Relaxed structures from a DFT study of cyclo[C(CH2CH3)CH2CH2CH2CH2] adsorbed on Ni(111)

They can include metastable forms and reference structures, such as a clean host or a free molecule. Learned potentials proposed many of the starting structures, and made any amorphous part.

A slab (C7H13Ni64, net moment 38.9 μB), relaxed in rev-vdW-DF2 with the first 32 atoms held:
84
Lattice="9.8909 0 0 -4.9455 8.5658 0 0 0 25" pbc="T T F"
Ni 0 0 6
Ni 2.473 0 6
Ni 4.946 0 6
Ni 7.418 0 6
Ni -1.236 2.141 6
Ni 1.236 2.141 6
Ni 3.709 2.141 6
Ni 6.182 2.141 6
Ni -2.473 4.283 6
Ni 0 4.283 6
Ni 2.473 4.283 6
Ni 4.946 4.283 6
Ni -3.709 6.424 6
Ni -1.236 6.424 6
Ni 1.236 6.424 6
Ni 3.709 6.424 6
Ni 0 1.428 8.019
Ni 2.473 1.428 8.019
Ni 4.946 1.428 8.019
Ni 7.418 1.428 8.019
Ni -1.236 3.569 8.019
Ni 1.236 3.569 8.019
Ni 3.709 3.569 8.019
Ni 6.182 3.569 8.019
Ni -2.473 5.71 8.019
Ni 0 5.71 8.019
Ni 2.473 5.71 8.019
Ni 4.946 5.71 8.019
Ni -3.709 7.852 8.019
Ni -1.236 7.852 8.019
Ni 1.236 7.852 8.019
Ni 3.709 7.852 8.019
Ni 1.239 0.713 10.025
Ni 3.714 0.714 10.027
Ni 6.189 0.711 10.025
Ni 2.471 2.852 10.034
Ni 4.951 2.854 10.025
Ni -1.235 4.992 10.026
Ni 1.24 4.992 10.028
Ni 3.712 4.994 10.026
Ni 6.188 4.989 10.031
Ni -2.471 7.134 10.027
Ni 0.007 7.134 10.028
Ni 2.479 7.143 10.036
Ni 4.947 7.136 10.024
Ni 8.659 0.728 10.055
Ni -0.008 2.844 10.053
Ni 7.438 2.844 10.054
Ni 7.425 0.002 12.035
Ni 1.242 2.139 12.033
Ni 3.713 2.138 12.028
Ni 6.169 2.142 12.005
Ni 0.01 4.292 12.01
Ni 2.479 4.285 12.027
Ni 4.94 4.28 12.025
Ni 7.414 4.28 12.029
Ni -3.703 6.419 12.024
Ni -1.232 6.429 12.019
Ni 1.239 6.422 12.03
Ni 3.715 6.414 12.024
Ni -4.93 8.542 12.009
Ni -2.459 8.559 12.018
Ni -0.001 8.56 12.021
Ni -1.22 2.141 12.26
H 7.528 0.272 13.956
H 1.035 1.998 14.11
H 7.291 3.842 14.174
C -1.208 2.16 14.274
H -0.901 4.296 14.439
H -4.678 8.248 14.417
C -1.672 3.554 14.721
C 7.771 1.013 14.768
C 0.2 1.817 14.825
H 6.788 1.369 15.113
C 0.13 0.361 15.287
H 0.425 2.481 15.682
C 8.588 0.234 15.813
H 3.304 7.759 15.921
H 0.905 0.101 16.023
C -1.973 3.702 16.223
H -2.276 4.738 16.436
H 7.098 3.042 16.541
H 8.504 0.724 16.799
H -1.092 3.478 16.842

A slab (C7H13Ni64, net moment 39.1 μB), relaxed in rev-vdW-DF2 with the first 32 atoms held:
84
Lattice="9.8909 0 0 -4.9455 8.5658 0 0 0 25" pbc="T T F"
Ni 0 0 6
Ni 2.473 0 6
Ni 4.946 0 6
Ni 7.418 0 6
Ni -1.236 2.141 6
Ni 1.236 2.141 6
Ni 3.709 2.141 6
Ni 6.182 2.141 6
Ni -2.473 4.283 6
Ni 0 4.283 6
Ni 2.473 4.283 6
Ni 4.946 4.283 6
Ni -3.709 6.424 6
Ni -1.236 6.424 6
Ni 1.236 6.424 6
Ni 3.709 6.424 6
Ni 0 1.428 8.019
Ni 2.473 1.428 8.019
Ni 4.946 1.428 8.019
Ni 7.418 1.428 8.019
Ni -1.236 3.569 8.019
Ni 1.236 3.569 8.019
Ni 3.709 3.569 8.019
Ni 6.182 3.569 8.019
Ni -2.473 5.71 8.019
Ni 0 5.71 8.019
Ni 2.473 5.71 8.019
Ni 4.946 5.71 8.019
Ni -3.709 7.852 8.019
Ni -1.236 7.852 8.019
Ni 1.236 7.852 8.019
Ni 3.709 7.852 8.019
Ni 1.234 0.712 10.031
Ni 3.718 0.711 10.034
Ni 0.002 2.85 10.026
Ni 4.953 2.848 10.035
Ni 2.476 2.853 10.027
Ni 7.42 2.851 10.024
Ni -1.23 4.993 10.024
Ni 1.242 4.999 10.026
Ni 3.709 4.999 10.027
Ni 6.183 4.995 10.026
Ni -2.47 7.139 10.028
Ni 0.004 7.138 10.024
Ni 4.945 7.137 10.028
Ni 6.198 0.704 10.059
Ni 8.641 0.702 10.053
Ni 2.476 7.154 10.054
Ni 0.001 0.003 12.024
Ni -1.22 2.148 12.006
Ni 1.24 2.143 12.029
Ni 3.699 2.145 12.024
Ni 6.18 2.153 12.036
Ni -2.468 4.296 12.012
Ni 0.002 4.284 12.027
Ni 2.471 4.277 12.023
Ni 4.945 4.288 12.019
Ni -3.705 6.425 12.022
Ni -1.242 6.418 12.017
Ni 1.238 6.414 12.01
Ni 3.708 6.422 12.026
Ni -2.479 8.564 12.029
Ni -0.014 8.558 12.03
Ni 7.407 0.01 12.269
H 6.238 2.185 13.972
H 3.593 6.218 14.15
H 0.099 8.389 14.13
C 7.195 0.203 14.249
H 9.354 0.11 14.458
C 6.958 1.667 14.663
H 7.879 2.271 14.665
H 1.001 6.998 14.769
C 0.969 8.098 14.77
C 3.519 8.255 14.965
C 3.672 6.75 15.124
H 4.656 6.497 15.544
H 2.897 6.318 15.776
H 8.481 0.142 15.979
C 6.253 1.599 16.049
H 5.455 2.352 16.111
C 5.697 0.156 16.165
H 4.638 0.134 16.456
H 6.966 1.821 16.857
H 1.309 8.147 16.922

A slab (C7H13Ni64, net moment 38.9 μB), relaxed in rev-vdW-DF2 with the first 32 atoms held:
84
Lattice="9.8909 0 0 -4.9455 8.5658 0 0 0 25" pbc="T T F"
Ni 0 0 6
Ni 2.473 0 6
Ni 4.946 0 6
Ni 7.418 0 6
Ni -1.236 2.141 6
Ni 1.236 2.141 6
Ni 3.709 2.141 6
Ni 6.182 2.141 6
Ni -2.473 4.283 6
Ni 0 4.283 6
Ni 2.473 4.283 6
Ni 4.946 4.283 6
Ni -3.709 6.424 6
Ni -1.236 6.424 6
Ni 1.236 6.424 6
Ni 3.709 6.424 6
Ni 0 1.428 8.019
Ni 2.473 1.428 8.019
Ni 4.946 1.428 8.019
Ni 7.418 1.428 8.019
Ni -1.236 3.569 8.019
Ni 1.236 3.569 8.019
Ni 3.709 3.569 8.019
Ni 6.182 3.569 8.019
Ni -2.473 5.71 8.019
Ni 0 5.71 8.019
Ni 2.473 5.71 8.019
Ni 4.946 5.71 8.019
Ni -3.709 7.852 8.019
Ni -1.236 7.852 8.019
Ni 1.236 7.852 8.019
Ni 3.709 7.852 8.019
Ni 1.238 0.712 10.025
Ni 3.714 0.714 10.026
Ni 6.188 0.713 10.024
Ni 2.471 2.851 10.032
Ni 4.952 2.853 10.025
Ni -1.233 4.991 10.025
Ni 1.238 4.989 10.029
Ni 3.711 4.993 10.025
Ni 6.187 4.988 10.027
Ni -2.471 7.134 10.025
Ni 0.007 7.134 10.025
Ni 2.48 7.144 10.033
Ni 4.946 7.138 10.025
Ni 8.66 0.732 10.061
Ni -0.009 2.843 10.062
Ni 7.442 2.841 10.059
Ni 7.423 0.005 12.031
Ni 1.241 2.138 12.03
Ni 3.712 2.138 12.028
Ni 6.173 2.148 12.008
Ni 0.003 4.285 12.023
Ni 2.48 4.281 12.026
Ni 4.943 4.28 12.026
Ni 7.413 4.277 12.018
Ni -3.701 6.414 12.021
Ni -1.235 6.429 12.014
Ni 1.24 6.423 12.02
Ni 3.713 6.41 12.018
Ni -4.928 8.545 12.016
Ni -2.459 8.559 12.017
Ni -0.004 8.561 12.016
Ni -1.22 2.139 12.328
H 7.333 0.254 13.875
H -0.208 4.717 14.085
H 5.09 8.088 14.204
H 1.01 1.874 14.31
C 8.656 2.029 14.354
H 7.29 3.729 14.435
C 7.688 0.881 14.744
C 0.136 1.583 14.925
C -1.699 3.363 14.963
C -0.665 4.476 15.071
C 0.023 0.08 15.162
H 6.749 1.264 15.175
H -1.127 5.408 15.431
H 3.151 7.465 15.624
H 0.165 4.218 15.744
C 3.532 8.497 15.662
H 0.282 2.082 15.904
H -4.16 8.252 15.851
H 7.843 3.128 15.993
H 8.41 0.279 16.708

A slab (C7H13Ni64, net moment 39 μB), relaxed in rev-vdW-DF2 with the first 32 atoms held:
84
Lattice="9.8909 0 0 -4.9455 8.5658 0 0 0 25" pbc="T T F"
Ni 0 0 6
Ni 2.473 0 6
Ni 4.946 0 6
Ni 7.418 0 6
Ni -1.236 2.141 6
Ni 1.236 2.141 6
Ni 3.709 2.141 6
Ni 6.182 2.141 6
Ni -2.473 4.283 6
Ni 0 4.283 6
Ni 2.473 4.283 6
Ni 4.946 4.283 6
Ni -3.709 6.424 6
Ni -1.236 6.424 6
Ni 1.236 6.424 6
Ni 3.709 6.424 6
Ni 0 1.428 8.019
Ni 2.473 1.428 8.019
Ni 4.946 1.428 8.019
Ni 7.418 1.428 8.019
Ni -1.236 3.569 8.019
Ni 1.236 3.569 8.019
Ni 3.709 3.569 8.019
Ni 6.182 3.569 8.019
Ni -2.473 5.71 8.019
Ni 0 5.71 8.019
Ni 2.473 5.71 8.019
Ni 4.946 5.71 8.019
Ni -3.709 7.852 8.019
Ni -1.236 7.852 8.019
Ni 1.236 7.852 8.019
Ni 3.709 7.852 8.019
Ni 1.242 0.714 10.03
Ni 6.185 0.712 10.024
Ni 8.66 0.713 10.026
Ni 0.009 2.853 10.024
Ni 7.417 2.854 10.027
Ni -1.236 4.997 10.021
Ni 1.243 4.99 10.024
Ni 3.712 4.992 10.029
Ni 6.181 4.991 10.03
Ni -2.468 7.142 10.03
Ni 0.001 7.14 10.027
Ni 2.476 7.134 10.026
Ni 4.952 7.135 10.029
Ni 3.714 0.73 10.062
Ni 2.493 2.843 10.056
Ni 4.934 2.843 10.062
Ni -1.234 2.138 12.02
Ni 1.227 2.134 12.019
Ni 6.195 2.135 12.021
Ni -2.467 4.285 12.021
Ni -0.013 4.29 12.005
Ni 2.475 4.296 12.018
Ni 4.952 4.282 12.026
Ni -3.706 6.423 12.031
Ni -1.235 6.419 12.021
Ni 1.24 6.425 12.02
Ni 3.717 6.427 12.026
Ni -2.468 8.561 12.026
Ni 0.013 8.558 12.021
Ni 2.489 8.556 12.014
Ni 4.947 8.558 12.026
Ni 3.706 2.143 12.307
H 1.332 2.475 14.102
H 2.224 4.026 14.112
H 6.484 1.885 14.174
H 0.389 8.443 14.175
C 3.487 2.267 14.329
H 2.932 0.109 14.412
H 5.068 3.838 14.408
C 2.18 3.017 14.589
C 3.538 0.864 14.948
C 4.723 2.935 14.946
C 5.025 0.495 15.049
C 5.794 1.839 15.048
H 6.435 1.968 15.933
H 0.293 8.444 15.934
H 3.111 0.929 15.969
H 4.452 3.273 15.966
C 1.765 3.244 16.055
H 0.815 3.798 16.076
H 1.61 2.296 16.589
H 2.51 3.837 16.605

A slab (C7H13Ni64, net moment 38.8 μB), relaxed in rev-vdW-DF2 with the first 32 atoms held:
84
Lattice="9.8909 0 0 -4.9455 8.5658 0 0 0 25" pbc="T T F"
Ni 0 0 6
Ni 2.473 0 6
Ni 4.946 0 6
Ni 7.418 0 6
Ni -1.236 2.141 6
Ni 1.236 2.141 6
Ni 3.709 2.141 6
Ni 6.182 2.141 6
Ni -2.473 4.283 6
Ni 0 4.283 6
Ni 2.473 4.283 6
Ni 4.946 4.283 6
Ni -3.709 6.424 6
Ni -1.236 6.424 6
Ni 1.236 6.424 6
Ni 3.709 6.424 6
Ni 0 1.428 8.019
Ni 2.473 1.428 8.019
Ni 4.946 1.428 8.019
Ni 7.418 1.428 8.019
Ni -1.236 3.569 8.019
Ni 1.236 3.569 8.019
Ni 3.709 3.569 8.019
Ni 6.182 3.569 8.019
Ni -2.473 5.71 8.019
Ni 0 5.71 8.019
Ni 2.473 5.71 8.019
Ni 4.946 5.71 8.019
Ni -3.709 7.852 8.019
Ni -1.236 7.852 8.019
Ni 1.236 7.852 8.019
Ni 3.709 7.852 8.019
Ni 1.24 0.708 10.025
Ni 3.714 0.709 10.024
Ni 6.19 0.717 10.023
Ni 8.659 0.722 10.031
Ni 0.003 2.853 10.028
Ni 2.477 2.856 10.024
Ni 4.953 2.854 10.026
Ni 1.237 4.994 10.023
Ni 3.723 4.996 10.025
Ni -2.469 7.131 10.02
Ni 0.003 7.128 10.018
Ni 2.48 7.135 10.02
Ni 4.953 7.131 10.025
Ni 7.425 2.876 10.08
Ni -1.25 4.977 10.072
Ni 6.209 4.978 10.073
Ni 2.478 0.009 12.024
Ni -1.219 2.131 12.037
Ni 1.254 2.129 12.016
Ni 3.705 2.133 12.019
Ni 6.17 2.131 12.02
Ni 0.042 4.275 12.018
Ni 2.487 4.279 12.022
Ni 4.93 4.275 12.019
Ni -1.21 6.441 12.018
Ni 1.248 6.425 12.013
Ni 3.715 6.42 12.022
Ni 6.17 6.434 12.023
Ni 2.484 8.547 12.006
Ni -4.94 8.562 12.02
Ni 0.004 8.556 12.006
Ni 7.448 4.218 12.539
H -2.467 5.868 12.924
H 5.717 2.092 14.086
H 0.246 4.506 14.152
H 7.052 0.981 14.476
H -0.256 2.146 14.48
C 7.613 3.064 14.527
C 7.282 4.426 14.617
C 6.608 1.955 14.742
H 6.246 4.761 14.726
H -1.323 6.212 14.883
C -0.862 2.865 15.059
C -0.265 4.275 15.115
C -1.483 5.197 15.279
H 0.493 4.4 15.901
H -0.958 2.444 16.079
C 6.096 1.911 16.191
H 5.377 1.088 16.309
H -1.742 5.302 16.351
H 5.589 2.851 16.457
H 6.917 1.748 16.905
